Relaxed structures: Pa-3 RuTe2(110) on P42/mnm TiO2(110)

1 cell of RuTe2(110) on 3 of TiO2(110), with [001] along [1-10]; the film is strained by +1.1% and −2.2% in the plane and +0.7% along its normal. The learned potential PET-MAD placed the film on the substrate, for up to three pairs of terminations. DFT then relaxed up to 6 Å on each side of the interface, with the rest of the substrate held and the rest of the film rigid, and the same atoms of each slab alone.

The interface (72 O, 20 Ru, 40 Te and 36 Ti atoms), relaxed in r2SCAN+rVV10:
168
Lattice="0 6.4877 0 -8.8722 0 0 0 0 56" pbc="T T F"
O -8.862 6.484 6.723
O -5.905 6.484 6.723
O -2.947 6.484 6.723
Ti -7.375 0.003 7.785
Ti -4.418 0.003 7.785
Ti -1.461 0.003 7.785
O -7.389 2.026 7.851
O -4.431 2.026 7.851
O -1.474 2.026 7.851
O -7.388 4.46 7.857
O -4.43 4.46 7.857
O -1.473 4.46 7.857
Ti -8.869 3.245 8.178
Ti -5.911 3.245 8.178
Ti -2.954 3.245 8.178
O -5.915 0.003 9.261
O -2.957 0.003 9.261
O 0 0.003 9.261
O -5.915 3.242 9.976
O -2.957 3.242 9.976
O 0 3.242 9.976
Ti -8.861 6.487 11.113
Ti -5.903 6.487 11.113
Ti -2.946 6.487 11.113
O -7.394 1.298 11.222
O -4.436 1.298 11.222
O -1.479 1.298 11.222
O -7.394 5.187 11.222
O -4.437 5.187 11.222
O -1.48 5.187 11.222
Ti -7.394 3.243 11.334
Ti -4.437 3.243 11.334
Ti -1.479 3.243 11.334
O -5.915 3.244 12.51
O -2.957 3.244 12.51
O 0 3.244 12.51
O -5.915 0 13.214
O -2.957 0 13.214
O 0 0 13.214
Ti -7.394 0 14.484
Ti -4.436 0 14.484
Ti -1.479 0 14.484
O -7.394 1.974 14.484
O -4.436 1.974 14.484
O -1.479 1.974 14.484
Ti -5.915 3.244 14.484
Ti -2.957 3.244 14.484
Ti 0 3.244 14.484
O -7.394 4.514 14.484
O -4.436 4.514 14.484
O -1.479 4.514 14.484
O -5.915 0 15.754
O -2.957 0 15.754
O 0 0 15.754
O -5.915 3.244 16.457
O -2.957 3.244 16.457
O 0 3.244 16.457
Ti -5.915 0 17.727
Ti -2.957 0 17.727
Ti 0 0 17.727
O -7.394 1.27 17.727
O -4.436 1.27 17.727
O -1.479 1.27 17.727
Ti -7.394 3.244 17.727
Ti -4.436 3.244 17.727
Ti -1.479 3.244 17.727
O -7.394 5.218 17.727
O -4.436 5.218 17.727
O -1.479 5.218 17.727
O -5.915 3.244 18.997
O -2.957 3.244 18.997
O 0 3.244 18.997
O -5.915 0 19.701
O -2.957 0 19.701
O 0 0 19.701
O -7.391 4.52 20.949
Ti -7.383 6.48 20.873
Ti -1.503 6.484 20.918
O -7.396 1.96 20.985
O -4.442 1.962 20.995
O -1.468 1.965 20.997
Ti -8.862 3.247 20.992
Ti -5.925 3.241 21.004
Ti -2.961 3.242 20.973
O -4.443 4.526 20.966
O -1.471 4.526 20.965
Ti -4.425 6.479 20.962
O -8.858 6.447 22.237
O -2.959 0 22.278
O -5.939 6.458 22.265
O -2.958 3.326 22.911
O -8.811 3.308 22.979
O -5.955 3.287 22.969
Ti -0.007 0.029 24.03
Ti -1.436 3.323 24.12
Ti -5.947 6.486 24.101
Ti -2.969 0.041 24.169
O -4.496 1.268 24.242
O -1.43 1.287 24.177
Ti -4.544 3.28 24.189
O -7.422 1.25 24.338
O -7.422 5.252 24.414
O -4.461 5.268 24.357
O -1.481 5.288 24.399
Ti -7.429 3.254 24.522
O -2.933 3.177 25.347
O -5.858 3.195 25.556
O -0.082 3.184 25.578
Te -2.863 1.731 26.724
Te -6.15 0.227 27.509
Te -3.905 5.025 27.632
Ru -5.054 2.589 27.698
Ru -0.644 2.62 27.665
Te -0.59 0.194 28.607
Te -7.287 3.543 28.697
Ru -7.261 5.929 29.849
Ru -2.813 5.902 29.842
Te -3.992 1.821 29.912
Te -1.677 3.444 29.879
Te -7.285 1.852 30.989
Te -5.04 5.09 31.002
Te -1.728 0.27 32.139
Ru -5.058 2.684 32.149
Te -8.344 5.107 32.14
Ru -0.607 2.685 32.154
Te -5.048 0.275 33.292
Te -2.828 3.518 33.287
Te -8.397 1.861 34.432
Te -6.137 3.517 34.431
Ru -7.265 5.932 34.432
Ru -2.827 5.93 34.433
Te -2.837 1.858 35.578
Te -0.609 5.098 35.571
Te -6.175 0.267 36.716
Ru -5.05 2.688 36.715
Ru -0.614 2.687 36.715
Te -3.921 5.109 36.717
Te -0.612 0.275 37.861
Te -7.264 3.518 37.856
Te -3.96 1.861 39.001
Te -1.701 3.517 39
Ru -7.264 5.93 39.001
Ru -2.829 5.932 39.001
Te -7.273 1.858 40.146
Te -5.045 5.098 40.139
Te -1.739 0.267 41.285
Ru -5.05 2.687 41.284
Ru -0.614 2.688 41.283
Te -8.357 5.109 41.286
Te -5.048 0.275 42.43
Te -2.828 3.518 42.425
Te -8.397 1.861 43.57
Te -6.137 3.517 43.569
Ru -7.265 5.932 43.569
Ru -2.827 5.93 43.57
Te -2.828 1.845 44.728
Te -0.6 5.109 44.73
Te -6.177 0.272 45.803
Ru -0.606 2.714 45.844
Te -3.917 5.072 45.819
Ru -5.054 2.669 45.852
Te -0.597 0.345 47.086
Te -7.257 3.457 47.06
Ru -7.195 5.838 47.92
Ru -2.913 5.924 47.987
Te -3.97 1.953 48.197
Te -1.705 3.613 48.155
Te -5.098 5.558 49.293

The strained slab of Pa-3 RuTe2(110) alone (20 Ru and 40 Te atoms), relaxed in r2SCAN+rVV10:
60
Lattice="0 6.4877 0 -8.8722 0 0 0 0 36" pbc="T T F"
Te -2.811 2.44 6.611
Te -6.236 0.432 7.707
Te -3.943 5.234 7.665
Ru -5.009 2.708 7.875
Ru -0.685 2.692 7.928
Te -0.676 0.266 8.736
Te -7.275 3.646 8.841
Te -3.988 1.887 10.031
Ru -7.297 6.025 9.985
Ru -2.855 5.966 9.991
Te -1.72 3.559 10.054
Te -7.319 1.929 11.142
Te -5.074 5.163 11.133
Te -1.771 0.331 12.279
Ru -5.092 2.746 12.284
Ru -0.645 2.751 12.304
Te -8.383 5.174 12.28
Te -5.086 0.337 13.432
Te -2.866 3.58 13.427
Te -8.434 1.923 14.572
Te -6.175 3.579 14.571
Ru -7.303 5.994 14.571
Ru -2.865 5.992 14.572
Te -2.875 1.92 15.717
Te -0.647 5.16 15.71
Te -6.213 0.329 16.855
Ru -5.088 2.75 16.854
Ru -0.651 2.749 16.854
Te -3.958 5.171 16.857
Te -0.65 0.337 18.001
Te -7.302 3.58 17.995
Te -3.998 1.923 19.141
Te -1.738 3.579 19.139
Ru -7.301 5.992 19.141
Ru -2.867 5.994 19.14
Te -7.311 1.92 20.286
Te -5.083 5.16 20.279
Te -1.777 0.329 21.424
Ru -5.088 2.749 21.423
Ru -0.652 2.75 21.423
Te -8.395 5.171 21.425
Te -5.086 0.337 22.569
Te -2.866 3.58 22.564
Te -8.434 1.923 23.709
Te -6.175 3.579 23.708
Ru -7.303 5.994 23.709
Ru -2.865 5.992 23.71
Te -2.866 1.907 24.868
Te -0.638 5.171 24.87
Te -6.215 0.334 25.942
Ru -5.092 2.731 25.991
Ru -0.644 2.776 25.984
Te -3.955 5.134 25.958
Te -0.635 0.407 27.225
Te -7.294 3.519 27.199
Ru -7.233 5.9 28.059
Ru -2.951 5.986 28.127
Te -4.008 2.015 28.337
Te -1.743 3.675 28.295
Te -5.136 5.62 29.433
